Relaxed structures: amorphous Co66B27Y7

A learned potential made each cell by melting and quenching, and DFT then relaxed it at 0 K.

A cell of the glass, with its volume free (27 B, 66 Co and 7 Y atoms), relaxed in r2SCAN:
100
Lattice="10.1681 0 0 0 10.1681 0 0 0 10.1681" pbc="T T T"
Co 9.054 5.071 0.009
B 6.708 6.218 0.075
B 4.887 6.912 0.148
Co 3.234 5.688 0.167
Co 8.669 2.64 0.339
Y 4.688 10.002 0.296
Co 1.779 8.992 0.524
Co 7.017 4.143 0.679
Co 9.77 0.563 0.752
B 6.839 1.648 0.775
B 2.055 7.045 1.012
Co 2.008 3.736 1.09
B 0.056 3.974 1.127
Co 2.035 1.1 1.343
Co 5.308 2.697 1.288
Co 6.315 7.953 1.251
Co 5.321 5.42 1.534
Co 9.479 8.397 1.506
B 3.435 2.414 1.614
B 3.871 4.144 1.628
Co 0.514 5.894 1.615
Co 7.498 10.078 1.556
Co 7.861 6.246 1.787
Co 3.854 7.711 1.785
Co 0.242 2.346 2.247
B 0.769 9.75 2.163
B 6.008 1.114 2.323
B 2.764 9.569 2.295
Co 7.581 2.378 2.576
Co 2.765 5.57 2.592
Co 9.045 4.369 2.716
B 1.045 4.302 2.822
B 6.976 4.545 2.837
Co 1.547 7.944 2.771
B 9.553 6.93 2.851
Co 4.014 1.04 2.965
Co 9.211 0.338 3.158
Co 7.676 8.324 3.216
Co 5.678 9.464 3.2
Co 2.621 3.116 3.338
Co 5.152 3.572 3.435
B 9.253 2.296 3.828
Y 5.474 6.565 3.95
Co 0.715 5.959 4.079
B 2.764 6.849 4.062
Co 9.807 8.47 4.142
Co 3.559 8.837 4.13
Co 8.295 6.182 4.163
Y 1.58 0.63 4.397
B 7.884 1.431 4.434
Co 5.967 1.561 4.439
Co 0.377 3.525 4.584
Co 7.746 3.672 4.644
B 4.393 0.352 4.96
Co 2.865 4.725 4.982
Co 3.707 2.317 5.249
B 9.371 5.033 5.331
Co 1.636 7.951 5.341
Co 7.995 9.72 5.288
B 7.566 7.64 5.403
Co 5.813 9.147 5.605
Co 9.417 1.47 5.712
Co 3.476 6.746 6.032
Co 9.702 7.099 6.017
Y 5.475 4.102 6.42
Co 1.004 5.19 6.383
Co 7.647 5.77 6.384
Co 7.281 1.85 6.555
Co 9.026 3.648 6.702
Co 5.724 7.197 6.737
Co 0.201 9.359 6.772
Co 5.107 1.205 6.877
Y 1.432 2.542 7.036
B 8.588 0.1 7.113
Co 7.945 8.14 7.333
Y 3.286 9.394 7.26
Co 1.543 7.087 7.611
Co 3.011 5.011 7.67
Co 9.389 5.777 8.008
B 9.812 7.795 8.043
Co 6.77 10.121 8.082
Co 8.988 1.701 8.301
Co 7.567 4.061 8.419
B 7.183 6.138 8.371
Co 3.976 6.918 8.359
B 9.641 3.721 8.659
B 1.064 8.737 8.724
Co 6.052 7.829 8.918
Co 6.411 2.176 9.01
Co 9.203 9.493 9.02
Co 1.277 0.517 9.124
Y 3.686 2.782 9.216
Co 1.243 4.848 9.162
Co 5.442 5.159 9.159
B 2.399 7.546 9.422
Co 8.267 7.35 9.723
B 7.745 0.692 9.821
Co 0.694 2.558 9.838
Co 0.388 7.111 9.817
B 7.295 9.12 9.906

A cell of the glass, with its volume free (27 B, 66 Co and 7 Y atoms), relaxed in r2SCAN:
100
Lattice="10.169 0 0 0 10.169 0 0 0 10.169" pbc="T T T"
B 9.603 0.47 0.018
B 3.087 6.524 0.081
Co 1.262 1.378 0.212
Co 4.105 8.269 0.196
Co 1.58 8.046 0.251
Co 8.924 6.255 0.375
Co 9.344 8.744 0.627
B 8.246 4.172 0.732
Co 1.243 5.771 0.698
Co 9.228 2.407 0.828
Co 6.703 2.821 1.016
Co 1.36 3.494 1.006
Co 5.017 6.218 1.096
B 6.27 0.925 1.271
B 5.336 4.28 1.339
Y 3.874 2.201 1.715
Co 4.946 9.767 1.821
B 0.744 8.838 1.919
Co 2.216 10.102 1.909
Co 9.938 0.478 2.106
Co 9.6 4.555 2.136
B 5.576 7.969 2.066
B 1.332 1.78 2.193
Co 3.027 4.798 2.199
Co 7.112 5.018 2.219
Co 0.021 7.028 2.338
Co 7.381 9.94 2.415
Co 7.634 7.474 2.52
Y 3.061 7.462 2.731
B 9.928 2.446 2.785
B 9.229 8.819 2.795
Co 7.976 2.033 2.907
B 6.151 3.273 2.884
B 1.222 5.53 2.909
B 5.761 6.588 3.086
B 8.631 5.93 3.225
Co 1.241 3.598 3.353
Co 4.93 4.819 3.371
Co 1.012 8.956 3.914
Co 5.881 8.424 4.013
Co 1.213 1.286 4.105
B 7.783 8.822 4.063
Y 3.714 0.133 4.384
B 5.194 2.958 4.363
B 1.024 6.933 4.368
Co 9.243 10.156 4.429
Co 3.157 3.118 4.488
Co 9.254 7.516 4.491
Co 7.199 3.679 4.587
Co 9.82 5.092 4.64
Co 7.093 5.989 4.58
Co 2.337 5.447 4.709
Co 9.535 2.655 4.837
Co 4.599 6.803 5.101
B 1.268 3.712 5.343
Y 6.824 0.87 5.36
B 1.4 10.135 5.594
Co 4.846 4.561 5.695
Co 2.523 7.92 5.669
B 8.324 4.833 6.085
Co 4.344 2.145 6.162
Co 4.812 8.722 6.442
Co 9.695 0.855 6.491
Co 1.64 2.032 6.477
Co 0.586 6.395 6.455
Co 0.352 8.741 6.515
B 2.656 6.172 6.596
Y 7.739 7.691 6.588
Co 8.291 2.879 6.807
Co 2.795 4.15 6.821
Co 0.123 4.026 7.007
Co 6.547 4.329 7.139
Co 2.762 10.158 7.156
B 4.704 0.53 7.364
B 4.649 3.601 7.548
B 7.921 1.208 7.867
Co 6.062 2.022 7.92
Co 6.443 9.824 7.904
Co 8.357 5.46 8.115
Y 4.827 6.333 8.098
Co 2.545 8.03 8.113
B 0.104 5.63 8.314
Co 8.791 9.625 8.31
B 1.731 1.269 8.405
Co 3.585 2.082 8.444
B 4.455 9.192 8.438
Co 2.002 5.813 8.51
Co 9.827 1.873 8.6
Co 9.944 7.52 8.725
Co 1.666 3.332 8.782
Co 0.818 9.68 8.815
Co 7.797 3.194 9.067
Co 5.272 3.618 9.471
Co 9.902 4.218 9.649
Co 5.182 0.669 9.73
Co 2.994 10.127 9.703
Co 7.647 0.888 9.904
Co 6.843 5.213 9.911
Y 6.872 8.263 10.02
Co 3.32 4.515 10.075

A cell of the glass, with its volume free (27 B, 66 Co and 7 Y atoms), relaxed in r2SCAN:
100
Lattice="10.1769 0 0 0 10.1769 0 0 0 10.1769" pbc="T T T"
Co 7.468 3.021 0.049
Co 3.915 7.91 0.129
Co 9.221 1.279 0.306
Co 6.028 9.366 0.725
Y 1.343 9.91 0.695
Co 8.876 5.094 0.796
B 7.232 1.037 0.874
Co 7.526 7.134 0.935
B 0.629 5.842 1.014
Y 0.901 3.164 1.107
Co 2.739 5.635 1.1
Co 4.792 4.219 1.338
Co 8.383 9.475 1.311
Co 3.49 2.311 1.474
Co 3.882 0.094 1.576
Co 5.273 6.469 1.706
Co 9.821 7.61 1.669
Co 5.857 2.22 1.829
B 4.619 8.365 2.005
Co 8.29 2.468 2.182
Co 2.657 7.779 2.195
Co 7.001 4.589 2.279
Co 6.707 8.18 2.799
Co 9.827 0.814 2.866
Co 2.799 4.117 2.917
B 5.303 9.703 2.854
Co 7.054 0.515 2.958
Co 2.024 1.296 3.044
Co 1 5.998 2.956
B 4.547 3.138 3.157
B 3.199 6.099 3.231
Co 8.451 6.411 3.216
Co 0.808 8.861 3.225
B 6.43 6.273 3.569
Co 8.697 8.99 3.736
Co 4.672 1.24 3.762
Co 4.911 4.976 3.808
Co 3.287 9.512 3.773
Co 4.652 7.413 3.903
Co 6.473 2.954 4.094
B 10.079 7.221 4.164
Y 9.719 3.742 4.31
B 2.145 5.265 4.417
Co 2.118 7.506 4.581
Co 5.825 9.388 4.752
B 6.472 1.128 4.853
Co 8.474 1.135 4.929
Co 7.272 4.981 4.982
Co 7.269 7.445 5.187
B 8.99 6.181 5.281
Y 2.79 2.943 5.376
B 5.605 6.079 5.417
B 3.765 8.454 5.405
Y 1.153 0.135 5.506
B 7.836 9.411 5.612
B 5.261 1.971 5.747
Co 0.826 5.898 5.715
Co 3.6 6.117 5.723
Co 9.596 8.167 5.894
Co 4.085 0.181 6.145
Co 5.155 4.125 6.12
Co 5.282 7.869 6.591
Co 6.425 0.418 6.72
Co 10.021 2.342 6.793
B 8.547 6.844 6.905
Co 8.922 0.183 7.081
B 0.649 4.184 7.142
Co 9.056 4.968 7.061
Y 7.247 2.901 7.236
Co 6.699 5.914 7.191
B 2.705 0.978 7.508
B 3.819 3.939 7.549
Co 2.302 5.265 7.487
Co 7.532 8.496 7.491
Co 4.451 2.065 7.608
B 0.177 9.02 7.581
Y 2.72 8.393 7.81
Co 0.259 6.993 7.932
Co 1.932 2.859 8.031
Co 4.529 5.792 8.009
Co 0.877 0.607 8.303
B 9.21 1.436 8.525
Co 5.367 9.547 8.454
Co 9.636 3.288 8.912
Co 8.19 6.59 8.889
B 8.238 4.613 9.012
Co 7.5 0.357 9.086
Co 5.866 7.336 9.13
Co 0.868 5.081 9.309
B 2.848 6.106 9.281
Co 9.436 8.759 9.346
Co 3.117 1.384 9.494
Co 3.456 3.975 9.513
B 7.416 8.568 9.579
Co 5.434 1.468 9.828
Co 6.422 5.126 9.865
B 9.843 6.718 9.936
B 4.103 9.872 9.882
B 4.465 5.824 10.072
Co 1.502 7.334 10.124

A cell of the glass, with its volume free (27 B, 66 Co and 7 Y atoms), relaxed in r2SCAN:
100
Lattice="10.1779 0 0 0 10.1779 0 0 0 10.1779" pbc="T T T"
Co 6.433 1.308 0.029
Co 4.058 7.208 0.317
Y 0.791 10.11 0.389
Co 4.195 4.768 0.461
Co 4.384 2.221 0.599
Co 8.605 4.449 0.61
B 0.623 4.45 0.574
B 3.106 8.914 0.83
Co 2.237 3.054 0.876
Y 9.74 6.976 0.864
Co 8.735 1.376 1.126
Co 6.495 6.343 1.194
Co 2.183 5.567 1.308
Co 3.279 0.47 1.917
Co 7.116 2.84 1.895
Co 0.024 3.172 2.046
Co 9.047 9.26 2.224
Co 2.243 7.772 2.322
B 7.617 7.837 2.281
Co 4.578 8.51 2.26
B 3.463 2.38 2.442
Co 5.065 3.669 2.487
Co 4.381 6.048 2.469
B 9.875 0.877 2.638
Y 6.336 0.384 2.743
B 0.377 8.165 2.998
Co 1.308 9.944 3.115
Co 2.473 3.975 3.218
Co 0.622 5.845 3.233
Y 7.84 5.031 3.306
B 2.607 6.017 3.473
Co 6.174 7.342 3.497
B 2.4 1.476 3.582
Co 8.701 2.106 3.668
Co 8.915 7.459 3.797
B 0.609 1.596 4.002
Co 3.718 10.012 4.159
Co 0.179 3.736 4.342
Co 4.181 2.231 4.388
Co 3.711 7.522 4.384
Co 9.533 9.931 4.532
Co 6.566 2.766 4.583
B 5.354 8.865 4.617
Co 1.16 7.675 4.787
Co 7.378 8.918 4.84
B 7.828 0.962 5.093
Y 4.675 4.932 5.107
Co 1.991 2.751 5.278
Co 1.852 5.366 5.339
B 7.615 6.905 5.26
Co 1.579 0.305 5.414
Co 9.605 5.774 5.393
Co 5.826 0.608 5.49
B 2.596 8.803 5.491
Co 8.54 3.663 5.842
Co 9.774 1.685 5.941
Co 5.688 7.249 5.965
Co 9.387 8.068 6.107
B 5.153 2.492 6.275
Co 3.617 1.104 6.39
Co 4.277 9.117 6.396
Co 7.278 5.436 6.521
B 6.28 9.059 6.453
B 0.128 9.928 6.643
Co 3.112 7.047 6.666
Co 7.195 2.054 6.84
Co 8.206 10.031 6.802
Co 0.569 4.06 7.009
Co 3.319 3.554 7.065
Co 0.716 6.705 7.245
B 2.244 5.324 7.392
B 9.021 5.585 7.385
Co 7.472 7.77 7.444
Co 1.978 9.066 7.469
Co 5.749 3.964 7.636
B 9.519 2.537 7.652
B 5.954 6.216 7.778
Co 6.065 10.17 8.027
Y 1.753 1.634 8.153
B 3.887 10.016 8.163
Co 8.208 3.808 8.297
Co 4.796 7.91 8.333
Co 9.843 8.925 8.306
Co 4.772 1.866 8.38
Co 4.067 5.554 8.357
B 9.176 7.103 8.404
Co 8.583 1.133 8.738
B 6.732 2.458 8.701
Co 10.087 5.273 9.034
B 3.846 3.461 9.099
Co 7.591 5.954 9.097
Co 2.076 4.436 9.201
Co 2.094 7.002 9.17
B 3.024 8.89 9.246
B 5.617 6.199 9.546
Co 10.082 2.859 9.689
B 7.95 2.682 10.029
Y 7.262 8.808 10.028
Co 6.312 4.007 10.128
Co 4.52 10.029 10.08
